Relaxed surfaces of Zr3Sn2N2 (R-3m)

Miller indices refer to the conventional cell with roughly a = 3.3 Å, c = 36.8 Å. A slab's termination, or an adsorbate's site, needn't be the most stable one. Unless it was free, the lattice is the bulk crystal's, which may come from another functional.

A (0001) slab (2 N, 2 Sn and 3 Zr atoms), relaxed in r2SCAN:
7
Lattice="3.2671 0 0 -1.6336 2.8294 0 0 0 25.0975" pbc="T T F"
Sn 0 0 7.378
Zr 0 1.886 9.95
N 1.634 0.943 11.241
Zr 0 0 12.549
N 0 1.886 13.857
Zr 1.634 0.943 15.147
Sn 0 0 17.719
